Crystal record: TiMnSe8 (P422)

This crystal was derived from TiTe4 (P4/mcc; itself a constructed crystal) by replacing 50% of the Ti by Mn in an ordered pattern, then replacing Te by Se.

Method
Structure relaxed by r2SCAN in our DFT code. Also run on that structure: the hybrid HSE06 (VASP). Relaxed separately: PBEsol (VASP).

Computing times, on virtual CPUs of a shared AMD EPYC server
Method | k-points | One run
r2SCAN (our DFT code) | 5×5×5 | 76 s on 1 CPU
r2SCAN (VASP) | 5×5×5 | not given
PBEsol (VASP) | 5×5×5 | not given
mTASK (VASP) | 5×5×5 | not given
r2SCAN+rVV10 (VASP) | 5×5×5 | not given
r2SCAN+SOC (VASP) | 5×5×5 | not given
HSE06 (VASP) | 6×6×6 | not given
PBEsol+DMFT (w2dynamics) | 6×6×6 | not given
One run is the wall time to compute the 10-atom cell from scratch, at fixed geometry with those k-points, plus any analysis of its bands, orbitals and charges, which differs between methods. HSE06 (VASP) takes its exact exchange from every second k-point along each axis. DMFT's k-points and times are for primitive cells, which can have fewer atoms, and one run covers its bands and all the iterations of its loop.

The properties listed below are for a state with no moment on Mn. The formation energy's elemental references include antiferromagnetic fcc Mn. HSE06 tends to make a metal's bands too wide and its moments too large, so a GGA is often nearer to measurement. The density of states is a broadened average over interpolated bands, and can be 20% or more from the value at the Fermi level itself.

Structure
The crystal is tetragonal (P422). Its primitive cell in JSON:
{"lattice_angstrom": [[5.7854, 0.0, 0.0], [0.0, 5.7854, 0.0], [0.0, 0.0, 6.4283]], "species": ["Mn", "Ti", "Se", "Se", "Se", "Se", "Se", "Se", "Se", "Se"], "fractional": [[0.0, 0.0, 0.25], [0.0, 0.0, 0.75], [0.1336, 0.3251, 0.0117], [0.8664, 0.6749, 0.0117], [0.6749, 0.1336, 0.0117], [0.3251, 0.8664, 0.0117], [0.1336, 0.6749, 0.4883], [0.8664, 0.3251, 0.4883], [0.6749, 0.8664, 0.4883], [0.3251, 0.1336, 0.4883]]}

Properties
Formation energy (eV/atom): r2SCAN gives −0.334, PBEsol gives −0.403
Volume per atom (Å³): r2SCAN gives 21.52, PBEsol gives 20.52
Density of states at E_F (states/eV per atom): r2SCAN gives 0.18, HSE06 gives 0.11, PBEsol gives 0.24

It has no band gap in r2SCAN, and the states at the Fermi level are mainly Se p and Mn d. It has none in HSE06 either. The machine-learned potential MACE-MPA-0 disagrees on the volume per atom, giving 23.13 Å³. Dynamical mean-field theory (PBEsol+DMFT in w2dynamics; U = 6 eV and J = 0.76 eV on Mn d; U = 3.7 eV and J = 0.57 eV on Ti d; a static U of 3 eV on Se p) describes the paramagnet at 600 K. Such results depend on U and J, and some true Mott insulators stay metals. The paramagnet is a metal whose quasiparticles are damped, so its mass enhancement is rough. It has a mass enhancement of 1.6 and unscreened d moments of up to 1.0 μB.

Stability
At 0 K, local-orbital LDA in the program CP2K finds it unstable, with imaginary vibration at the zone centre (down to 144i cm⁻¹).